Relaxed surfaces of Ta5V3Cs8N16 (P-43m)

Miller indices refer to the conventional cell with roughly a = 8.7 Å. A slab's termination, or an adsorbate's site, needn't be the most stable one. Unless it was free, the lattice is the bulk crystal's, which may come from another functional.

A (111) slab (24 Cs, 48 N, 15 Ta and 9 V atoms), relaxed in r2SCAN with the first 40 atoms held:
96
Lattice="12.2571 0 0 6.1286 10.615 0 0 0 31.317" pbc="T T F"
Cs 0 0 13.119
Cs 9.239 5.334 13.194
Cs 15.276 5.334 13.194
Cs 12.257 10.562 13.194
N 12.257 3.568 13.723
N 9.219 8.831 13.723
N 15.295 8.831 13.723
N 6.129 3.538 13.839
Cs 3.064 1.769 14.426
Cs 9.193 1.769 14.426
Cs 6.129 7.077 14.426
Cs 12.257 7.077 14.426
Ta 12.257 3.607 15.653
Ta 9.252 8.811 15.653
Ta 15.262 8.811 15.653
Ta 6.129 3.538 15.75
N 12.257 1.805 16.29
N 10.67 4.484 16.314
N 13.844 4.484 16.314
N 9.219 6.999 16.314
N 15.295 6.999 16.314
N 7.692 9.712 16.29
N 10.806 9.747 16.314
N 13.709 9.747 16.314
N 16.822 9.712 16.29
N 6.129 1.706 16.357
N 4.542 4.454 16.357
N 7.715 4.454 16.357
Ta 0 0 16.928
V 6.129 0 16.928
V 3.064 5.307 16.928
V 9.193 5.307 16.928
Cs 12.257 7.077 18.123
Cs 3.11 1.796 18.198
Cs 9.147 1.796 18.198
Cs 6.129 7.024 18.198
N 6.129 0.03 18.727
N 3.09 5.292 18.727
N 9.167 5.292 18.727
N 0 0 18.843
Cs 12.257 3.752 8.444
Cs 9.378 8.739 8.444
Cs 15.136 8.739 8.444
N 2.869 1.656 8.779
N 9.388 1.656 8.779
N 12.257 7.077 8.771
N 6.129 7.302 8.779
Cs 6.129 0.829 9.008
Cs 3.782 4.893 9.008
Cs 8.475 4.893 9.008
Cs 0 0 9.284
Ta 2.97 1.715 10.624
Ta 9.287 1.715 10.624
Ta 12.257 7.077 10.62
Ta 6.129 7.185 10.624
N 4.601 2.656 11.156
N 7.656 2.656 11.156
N 6.129 5.302 11.156
N 10.835 2.683 11.31
N 13.679 2.683 11.31
N 12.257 5.222 11.27
N 7.741 8.041 11.31
N 10.651 8.004 11.27
N 13.864 8.004 11.27
N 16.773 8.041 11.31
N 9.164 10.505 11.31
N 15.351 10.505 11.31
Ta 6.129 3.538 11.862
V 12.257 3.556 11.9
V 9.208 8.837 11.9
V 15.306 8.837 11.9
Cs 6.129 3.538 19.316
Cs 12.257 3.54 19.732
Cs 9.195 8.845 19.732
Cs 15.32 8.845 19.732
Ta 6.129 0.031 20.61
Ta 3.091 5.292 20.61
Ta 9.166 5.292 20.61
Ta 0 0 20.708
N 1.624 0.938 21.216
N 10.633 0.938 21.216
N 4.551 0.976 21.228
N 7.706 0.976 21.228
N 3.12 3.454 21.228
N 9.137 3.454 21.228
N 4.698 6.186 21.228
N 7.559 6.186 21.228
N 10.763 6.214 21.202
N 13.751 6.214 21.202
N 6.129 8.74 21.216
N 12.257 8.802 21.202
V 3.069 1.772 21.7
V 9.188 1.772 21.7
V 6.129 7.071 21.7
Ta 12.257 7.077 21.895
Cs 6.129 3.538 22.996

A (110) slab (16 Cs, 32 N, 10 Ta and 6 V atoms), relaxed in r2SCAN with the first 20 atoms held:
64
Lattice="8.6671 0 0 0 12.2571 0 0 0 28.6371" pbc="T T F"
N 1.063 0 12.706
N 5.36 3.038 12.841
N 1.105 6.129 12.818
N 5.36 9.219 12.841
Ta 2.209 0 14.259
Cs 6.468 0 14.273
N 3.307 1.587 14.292
Cs 0 3.064 14.319
V 4.334 3.064 14.319
N 3.307 4.542 14.345
N 3.307 7.715 14.345
Cs 0 9.193 14.319
V 4.334 9.193 14.319
N 3.307 10.67 14.292
Ta 2.209 6.129 14.378
Cs 6.468 6.129 14.364
N 1.105 0 15.82
N 5.36 3.09 15.796
N 5.36 9.167 15.796
N 1.063 6.129 15.931
Cs 8.612 4.406 7.941
Cs 6.67 11.208 8.131
Ta 2.025 0.705 8.198
N 3.93 0.495 8.31
N 2.428 2.558 8.323
V 4.198 2.248 8.35
N 1.141 0.139 9.709
N 5.123 2.829 9.682
N 1.202 6.113 9.805
N 5.292 9.363 9.842
Cs 4.39 6.238 10.672
Cs 2.026 9.156 10.775
N 7.522 4.47 11.057
N 7.543 7.66 11.105
Ta 6.41 2.951 11.236
Ta 8.665 6.092 11.204
Ta 6.483 9.265 11.247
N 7.708 10.845 11.179
V 0.013 0.033 11.265
Cs 4.295 12.127 11.311
N 7.567 1.425 11.383
Cs 2.134 3.123 11.363
Cs 4.295 5.999 17.327
N 7.567 7.554 17.254
Cs 2.134 9.252 17.274
Ta 6.483 3.136 17.39
V 0.013 6.162 17.372
Ta 6.41 9.079 17.401
Ta 8.665 12.221 17.433
N 7.543 1.531 17.532
N 7.708 4.716 17.458
N 7.522 10.598 17.58
Cs 2.026 3.027 17.862
Cs 4.39 0.109 17.965
N 5.292 3.235 18.795
N 1.202 12.242 18.833
N 1.141 6.268 18.928
N 5.123 8.957 18.955
N 3.93 6.623 20.327
V 4.198 8.377 20.287
N 2.428 8.686 20.314
Ta 2.025 6.834 20.439
Cs 6.67 5.079 20.506
Cs 8.612 10.535 20.696

A (111) slab (24 Cs, 48 N, 15 Ta and 9 V atoms), relaxed in r2SCAN with the first 32 atoms held:
96
Lattice="12.2571 0 0 6.1286 10.615 0 0 0 30.197" pbc="T T F"
Cs 12.257 7.077 13.194
Cs 3.11 1.796 13.269
Cs 9.147 1.796 13.269
Cs 6.129 7.024 13.269
N 6.129 0.03 13.798
N 3.09 5.292 13.798
N 9.167 5.292 13.798
N 0 0 13.914
Cs 6.129 3.538 14.501
Cs 12.257 3.538 14.501
Cs 9.193 8.846 14.501
Cs 15.321 8.846 14.501
Ta 6.129 0.069 15.728
Ta 3.124 5.273 15.728
Ta 9.133 5.273 15.728
Ta 0 0 15.825
N 1.587 0.916 16.432
N 4.542 0.946 16.389
N 7.715 0.946 16.389
N 10.67 0.916 16.432
N 3.09 3.46 16.389
N 9.167 3.46 16.389
N 4.677 6.208 16.389
N 7.58 6.208 16.389
N 10.694 6.174 16.365
N 13.82 6.174 16.365
N 6.129 8.783 16.432
N 12.257 8.882 16.365
V 3.064 1.769 17.003
V 9.193 1.769 17.003
V 6.129 7.077 17.003
Ta 12.257 7.077 17.003
Cs 0 0 8.359
Cs 9.215 5.32 8.404
Cs 15.3 5.32 8.404
Cs 12.257 10.59 8.404
N 6.129 3.538 8.833
N 12.257 3.721 8.796
N 9.351 8.754 8.796
N 15.163 8.754 8.796
Cs 12.257 7.077 9.551
Cs 3.08 1.778 9.667
Cs 9.177 1.778 9.667
Cs 6.129 7.059 9.667
Ta 12.257 3.624 10.636
Ta 9.267 8.803 10.636
Ta 15.247 8.803 10.636
Ta 6.129 3.538 10.672
N 12.257 1.757 11.216
N 7.65 9.736 11.216
N 16.864 9.736 11.216
N 6.129 1.675 11.313
N 4.515 4.47 11.313
N 7.742 4.47 11.313
N 10.635 4.489 11.334
N 13.879 4.489 11.334
N 9.205 6.966 11.334
N 15.309 6.966 11.334
N 10.827 9.775 11.334
N 13.688 9.775 11.334
Ta 0 0 11.933
V 6.129 0.009 11.941
V 3.072 5.303 11.941
V 9.185 5.303 11.941
Cs 6.129 3.538 18.204
Cs 12.257 3.46 18.172
Cs 9.125 8.885 18.172
Cs 15.389 8.885 18.172
N 3.079 1.778 18.857
N 9.178 1.778 18.857
N 6.129 7.06 18.857
N 12.257 7.077 18.971
Cs 9.207 5.316 19.826
Cs 15.307 5.316 19.826
Cs 12.257 10.598 19.826
Cs 0 0 19.879
Ta 3.047 1.759 20.714
Ta 9.21 1.759 20.714
Ta 6.129 7.096 20.714
Ta 12.257 7.077 20.831
N 4.636 2.676 21.34
N 7.622 2.676 21.34
N 10.83 2.701 21.25
N 13.684 2.701 21.25
N 6.129 5.262 21.34
N 7.754 8.029 21.25
N 16.76 8.029 21.25
N 9.181 10.5 21.25
N 15.333 10.5 21.25
N 12.257 5.204 21.368
N 10.635 8.013 21.368
N 13.879 8.013 21.368
V 12.257 3.52 21.791
V 9.177 8.855 21.791
V 15.337 8.855 21.791
Ta 6.129 3.538 22.029

A (221) slab (32 Cs, 64 N, 20 Ta and 12 V atoms), relaxed in r2SCAN with the first 52 atoms held:
128
Lattice="12.2571 0 0 6.1286 18.3857 0 0 0 29.5203" pbc="T T F"
N 12.257 6.647 12.511
N 6.129 6.65 12.631
N 6.129 15.863 12.572
N 12.257 15.786 12.663
Cs 12.257 3.049 12.901
Ta 9.252 12.217 12.941
Ta 15.262 12.217 12.941
Cs 6.129 3.018 12.987
N 4.565 13.258 13.309
N 7.692 13.258 13.309
N 10.806 13.297 13.323
N 13.709 13.297 13.323
Cs 3.064 5.107 13.677
Cs 9.193 5.107 13.677
Ta 6.129 14.3 13.677
V 12.257 14.3 13.677
N 3.09 1.497 13.968
N 9.167 1.497 13.968
N 9.219 10.653 14.071
N 15.295 10.653 14.071
Ta 12.257 7.209 14.357
Cs 9.239 16.373 14.41
Cs 15.276 16.373 14.41
Ta 6.129 7.17 14.47
N 4.542 8.216 14.804
N 7.715 8.216 14.804
N 10.67 8.234 14.755
N 13.844 8.234 14.755
Cs 0 0 15.122
Cs 6.129 0 15.122
V 3.064 9.193 15.122
V 9.193 9.193 15.122
N 12.257 14.819 15.4
N 12.257 5.649 15.461
N 6.129 14.821 15.52
N 6.129 5.572 15.552
Ta 3.124 2.003 15.83
Ta 9.133 2.003 15.83
Cs 12.257 11.22 15.79
Cs 6.129 11.19 15.876
N 1.563 3.043 16.198
N 10.694 3.043 16.198
N 4.677 3.083 16.212
N 7.58 3.083 16.212
V 6.129 4.086 16.566
Ta 12.257 4.086 16.566
Cs 9.193 13.279 16.566
Cs 15.321 13.279 16.566
N 9.167 9.668 16.857
N 15.347 9.668 16.857
N 3.09 0.439 16.96
N 9.167 0.439 16.96
Cs 6.128 3.807 7.776
Cs 12.257 3.776 7.765
N 3.05 3.38 8.369
N 9.207 3.379 8.369
Cs 3.052 0.421 8.8
Cs 9.205 0.421 8.799
N 6.129 16.729 9.715
N 12.257 16.626 9.797
Ta 3.06 4.059 10.052
Ta 9.196 4.059 10.052
Cs 6.128 13.619 10.104
Cs 12.257 13.528 10.215
N 7.609 5.248 10.302
N 4.644 5.254 10.302
N 10.843 5.172 10.383
N 13.666 5.166 10.384
V 12.257 6.003 10.839
Ta 6.128 6.243 10.76
Cs 9.203 15.575 10.858
Cs 15.311 15.576 10.858
N 9.282 11.608 11.192
N 15.232 11.608 11.192
N 3.114 2.568 11.27
N 9.146 2.568 11.27
Ta 6.129 17.442 11.414
Ta 12.257 17.36 11.484
Cs 3.037 8.413 11.646
Cs 9.22 8.412 11.646
N 4.483 0.008 11.824
N 7.773 0.01 11.823
N 1.642 0.084 11.785
N 10.614 0.083 11.786
V 3.082 1.034 12.197
V 9.175 1.034 12.197
Cs 6.129 10.494 12.319
Cs 12.257 10.472 12.286
Ta 12.257 15.304 17.193
Ta 6.129 15.318 17.316
Cs 3.125 5.886 17.355
Cs 9.132 5.886 17.355
N 10.645 16.368 17.469
N 13.87 16.368 17.469
N 7.728 16.401 17.586
N 16.786 16.401 17.586
V 9.211 17.295 17.79
V 15.304 17.295 17.79
N 12.257 13.663 18.24
N 6.129 4.587 18.279
Cs 12.257 8.107 18.331
N 6.129 13.646 18.332
N 12.257 4.654 18.395
Cs 6.129 8.1 18.353
Ta 9.162 10.123 18.663
Ta 15.352 10.123 18.663
Cs 6.129 1.447 18.828
Cs 12.257 1.442 18.955
N 4.708 11.209 18.955
N 7.549 11.209 18.955
N 10.771 11.173 19.009
N 13.743 11.173 19.009
V 6.129 12.15 19.226
Ta 12.257 12.207 19.402
N 3.103 8.475 19.666
N 9.154 8.475 19.666
Ta 6.129 5.008 20.169
Ta 12.257 5.069 20.277
N 4.473 6.072 20.611
N 7.784 6.072 20.611
N 10.591 6.133 20.699
N 13.923 6.133 20.699
V 3.092 7.07 20.759
V 9.165 7.07 20.759
N 6.129 3.442 21.072
N 12.257 3.492 21.165
Cs 3.076 3.513 21.939
Cs 9.181 3.513 21.939

A (100) slab (16 Cs, 32 N, 10 Ta and 6 V atoms), relaxed in r2SCAN with the first 36 atoms held:
64
Lattice="8.6671 0 0 0 8.6671 0 0 0 33.7142" pbc="T T F"
N 7.562 1.105 12.445
N 1.105 7.562 12.445
N 5.36 3.307 12.487
N 3.307 5.36 12.487
Ta 0 0 13.55
Cs 4.334 0 13.55
Cs 0 4.334 13.55
V 4.334 4.334 13.55
N 3.307 3.307 14.613
N 5.36 5.36 14.613
N 1.105 1.105 14.655
N 7.562 7.562 14.655
Cs 6.468 2.199 15.749
Cs 2.199 6.468 15.749
Ta 2.209 2.209 15.759
Ta 6.458 6.458 15.759
N 3.307 1.063 16.857
N 1.063 3.307 16.857
N 7.604 5.36 16.857
N 5.36 7.604 16.857
Cs 0 0 17.883
V 4.334 0 17.883
V 0 4.334 17.883
Cs 4.334 4.334 17.883
N 5.36 1.063 18.91
N 7.604 3.307 18.91
N 1.063 5.36 18.91
N 3.307 7.604 18.91
Cs 2.199 2.199 20.018
Ta 6.458 2.209 20.008
Ta 2.209 6.458 20.008
Cs 6.468 6.468 20.018
N 7.562 1.105 21.112
N 1.105 7.562 21.112
N 5.36 3.307 21.154
N 3.307 5.36 21.154
N 1.256 2.969 8.684
N 5.698 7.411 8.684
Cs 4.114 4.553 8.862
Cs 8.468 0.199 9.049
V 0.233 4.08 9.287
V 4.587 8.434 9.287
N 5.319 1.124 10.212
N 7.543 3.348 10.212
N 1.113 5.336 10.215
N 3.331 7.555 10.215
Ta 6.456 2.211 11.334
Ta 2.222 6.445 11.339
Cs 2.357 2.113 11.423
Cs 6.554 6.31 11.423
Cs 0.116 4.24 22.132
Cs 4.427 8.551 22.132
V 4.344 4.323 22.21
Ta 0.004 8.663 22.227
N 1.101 1.137 23.331
N 3.298 3.289 23.263
N 5.378 5.369 23.263
N 7.53 7.566 23.331
Ta 2.399 2.041 24.399
Ta 6.626 6.268 24.399
Cs 6.341 2.326 24.454
Cs 2.024 6.643 24.516
N 3.598 0.808 24.891
N 7.859 5.069 24.891
